Relaxed surfaces of PtMnB2Fe2 (I41md)

Miller indices refer to the conventional cell with roughly a = 3.0 Å, c = 28.0 Å. A slab's termination, or an adsorbate's site, needn't be the most stable one. Unless it was free, the lattice is the bulk crystal's, which may come from another functional.

A (001) slab (4 B, 4 Fe, 2 Mn and 2 Pt atoms, net moment 0.5 μB), relaxed in r2SCAN with the first 5 atoms held:
12
Lattice="3.0358 0 0 0 3.0358 0 0 0 26.229" pbc="T T F"
Fe 1.518 1.518 10.874
Pt 0 0 12.309
Mn 1.518 1.518 13.92
B 0 0 14.588
B 1.518 0 15.51
Mn 0 1.518 7.142
B 1.518 0 7.787
B 1.518 1.518 8.727
Fe 0 0 9.418
Fe 0 1.518 16.169
Fe 1.518 0 17.708
Pt 0 1.518 19.015

A (116) slab (24 B, 24 Fe, 12 Mn and 12 Pt atoms), relaxed in r2SCAN with the first 28 atoms held:
72
Lattice="4.2933 0 0 0 15.0117 0 0 0 25.2987" pbc="T T F"
Fe 1.073 3.417 10.402
Fe 0 10.923 10.402
Pt 3.22 4.714 11.018
Pt 2.147 12.22 11.018
B 3.22 0.56 11.422
B 2.147 8.066 11.422
Fe 1.073 1.175 11.714
Mn 1.073 6.169 11.709
Fe 0 8.681 11.714
Mn 0 13.675 11.709
B 3.22 6.772 11.996
B 2.147 14.278 11.996
Fe 3.22 2.496 12.341
Fe 2.147 10.002 12.341
Pt 1.073 3.793 12.957
Pt 0 11.299 12.957
B 0 7.145 13.361
B 1.073 14.651 13.361
Mn 3.22 5.248 13.648
Mn 2.147 12.754 13.648
Fe 3.22 0.254 13.653
Fe 2.147 7.76 13.653
B 1.073 5.852 13.935
B 0 13.357 13.935
Fe 1.073 1.575 14.281
Fe 0 9.081 14.281
Pt 3.22 2.872 14.896
Pt 2.147 10.378 14.896
Pt 3.263 6.676 7.298
Pt 2.104 14.182 7.298
Mn 4.234 0.569 7.677
B 3.206 2.499 7.697
Mn 1.133 8.075 7.677
B 2.161 10.005 7.697
B 2.109 1.211 7.994
B 3.257 8.717 7.995
Fe 0.99 2.995 8.052
Fe 0.084 10.501 8.052
Fe 3.206 4.36 8.457
Fe 2.161 11.866 8.457
Pt 1.078 5.622 8.996
Pt 4.289 13.128 8.996
B 1.061 1.448 9.469
B 0.013 8.953 9.469
Mn 3.218 7.083 9.777
Mn 2.149 14.589 9.777
Fe 3.194 2.077 9.861
Fe 2.173 9.583 9.86
B 4.292 0.18 10.034
B 1.074 7.686 10.034
B 2.143 6.227 15.277
B 3.223 13.733 15.277
Mn 1.052 4.338 15.546
Mn 0.022 11.844 15.546
Fe 4.274 6.842 15.567
Fe 1.092 14.348 15.567
B 3.219 4.914 15.876
B 2.147 12.42 15.876
Fe 3.199 0.639 16.344
Fe 2.167 8.145 16.344
Pt 1.037 1.987 16.874
Pt 0.036 9.493 16.874
B 4.253 5.245 17.355
Fe 2.074 5.839 17.359
B 1.113 12.751 17.355
Fe 3.292 13.345 17.359
Mn 3.155 3.338 17.634
Mn 2.211 10.844 17.635
B 1.054 3.986 17.718
B 0.019 11.492 17.718
Fe 4.261 7.253 17.952
Fe 1.106 14.759 17.952

A (118) slab (28 B, 28 Fe, 14 Mn and 14 Pt atoms, net moment 0.3 μB), relaxed in r2SCAN with the first 30 atoms held:
84
Lattice="4.2933 0 0 2.1466 16.0502 0 0 0 27.2151" pbc="T T F"
Mn 2.147 11.642 11.73
B 5.367 13.56 11.674
Pt 3.22 1.681 11.775
Fe 4.293 7.92 11.914
Fe 3.22 14.135 12.038
B 4.293 12.206 12.087
Mn 1.073 3.043 12.637
B 2.147 4.96 12.581
Pt 2.147 9.132 12.682
Fe 5.367 15.37 12.821
Fe 4.293 5.535 12.945
B 3.22 3.607 12.994
Mn 4.293 10.493 13.544
B 3.22 12.411 13.488
Pt 1.073 0.533 13.588
Fe 2.147 6.771 13.727
B 2.147 11.058 13.901
Fe 5.367 12.986 13.852
B 4.293 3.812 14.394
Mn 3.22 1.894 14.45
Pt 4.293 7.984 14.495
Fe 3.22 14.222 14.634
B 1.073 2.458 14.808
Fe 2.147 4.387 14.759
B 5.367 11.263 15.301
Mn 2.147 9.345 15.357
Pt 5.367 15.435 15.402
Fe 4.293 5.623 15.541
B 4.293 9.909 15.715
Fe 3.22 11.838 15.665
Mn 3.277 6.526 7.192
B 4.308 8.46 7.32
Pt 4.246 12.678 7.412
B 1.095 7.17 7.558
Fe 2.232 8.946 7.725
Mn 2.081 14.022 7.957
B 5.347 15.93 8.202
Pt 3.222 4.059 8.281
Fe 4.302 10.243 8.293
B 4.246 14.622 8.344
Fe 0.981 0.332 8.62
Mn 1.078 5.37 8.845
B 2.157 7.262 8.987
Pt 2.14 11.44 8.957
Fe 3.192 1.621 9.197
B 3.23 5.939 9.387
Fe 4.328 7.833 9.438
B 3.202 14.683 9.842
Pt 1.058 2.825 9.865
Mn 4.293 12.789 9.921
Fe 2.157 9.107 10.117
B 2.142 13.357 10.252
Fe 5.333 15.26 10.305
Mn 3.217 4.183 10.839
B 4.319 6.09 10.758
Pt 4.302 10.3 10.886
Fe 1.066 0.482 11.004
B 1.075 4.741 11.144
Fe 2.156 6.664 11.167
Mn 1.054 0.738 16.236
B 2.143 2.666 16.181
Pt 2.166 6.822 16.331
Fe 5.347 13.096 16.43
Fe 4.275 3.247 16.548
B 3.218 1.294 16.625
Mn 4.322 8.204 17.127
B 3.228 10.116 17.09
Fe 5.396 10.652 17.439
Pt 3.19 14.33 17.379
Fe 2.17 4.444 17.477
B 2.16 8.728 17.523
B 4.258 1.489 18.112
Fe 2.076 2.073 18.2
Pt 4.336 5.721 18.159
Mn 5.308 15.645 18.268
B 1.066 0.209 18.365
Fe 3.225 11.885 18.393
Pt 5.365 13.081 18.889
Fe 4.263 3.383 18.977
B 5.419 8.888 19.033
Mn 2.218 6.951 19.103
Fe 3.296 9.467 19.112
B 4.32 7.596 19.241
Fe 5.414 10.804 19.869

A (1 1 10) slab (28 B, 28 Fe, 14 Mn and 14 Pt atoms), relaxed in r2SCAN with the first 30 atoms held:
84
Lattice="4.2933 0 0 0 17.2939 0 0 0 25.8546" pbc="T T F"
B 1.073 1.083 10.921
B 2.147 9.73 10.921
Fe 2.147 3.006 11.074
Fe 1.073 11.653 11.074
Pt 0 6.61 11.19
Pt 3.22 15.257 11.19
Fe 0 4.153 11.982
Fe 3.22 12.799 11.982
Mn 2.147 7.874 12.19
Mn 1.073 16.521 12.19
B 2.147 1.14 12.335
B 1.073 9.787 12.335
B 0 8.397 12.604
B 3.22 17.044 12.604
Fe 0 1.673 12.757
Fe 3.22 10.32 12.757
Pt 2.147 5.278 12.873
Pt 1.073 13.925 12.873
Fe 2.147 2.82 13.665
Fe 1.073 11.467 13.665
Mn 0 6.541 13.873
Mn 3.22 15.188 13.873
B 3.22 8.454 14.018
B 0 17.101 14.018
B 2.147 7.065 14.287
B 1.073 15.712 14.287
Fe 2.147 0.341 14.441
Fe 1.073 8.988 14.441
Pt 0 3.946 14.556
Pt 3.22 12.593 14.556
Mn 3.278 3.246 7.131
Mn 4.238 11.892 7.131
B 3.208 13.801 7.45
B 0.016 5.157 7.45
B 1.097 3.853 7.561
B 2.126 12.498 7.561
Fe 2.235 5.601 7.911
Fe 0.987 14.247 7.911
Pt 3.219 0.683 7.966
Pt 0.002 9.33 7.966
Fe 0.022 6.817 8.619
Fe 3.199 15.462 8.619
Mn 1.077 1.93 8.665
Mn 2.145 10.576 8.666
B 2.157 3.796 8.989
B 1.065 12.443 8.99
B 3.232 2.442 9.255
B 4.282 11.088 9.255
Pt 2.159 7.948 9.413
Pt 1.062 16.595 9.413
Fe 0.03 4.323 9.498
Fe 3.191 12.97 9.498
Fe 2.151 5.508 10.312
Fe 1.069 14.155 10.312
Mn 3.218 0.551 10.522
Mn 0.003 9.198 10.522
B 0.023 2.456 10.64
B 3.197 11.103 10.64
Fe 0.02 1.513 15.331
Fe 3.2 10.16 15.331
Mn 2.165 5.201 15.522
Mn 1.055 13.848 15.522
B 1.079 7.129 15.671
B 2.141 15.776 15.671
B 0.008 5.709 15.967
B 3.212 14.356 15.967
Fe 3.244 7.633 16.077
Fe 4.269 16.28 16.077
Pt 2.178 2.65 16.4
Pt 1.042 11.297 16.4
Fe 2.141 0.123 17.145
Fe 1.079 8.77 17.145
Mn 0.06 3.86 17.434
Mn 3.16 12.507 17.434
B 3.259 5.759 17.469
B 4.254 14.406 17.469
B 2.156 4.459 17.584
Fe 1.142 6.322 17.618
B 1.064 13.106 17.584
Fe 2.078 14.969 17.618
Pt 0.002 1.26 17.774
Pt 3.218 9.907 17.774
Fe 3.265 7.553 18.518
Fe 4.248 16.201 18.518
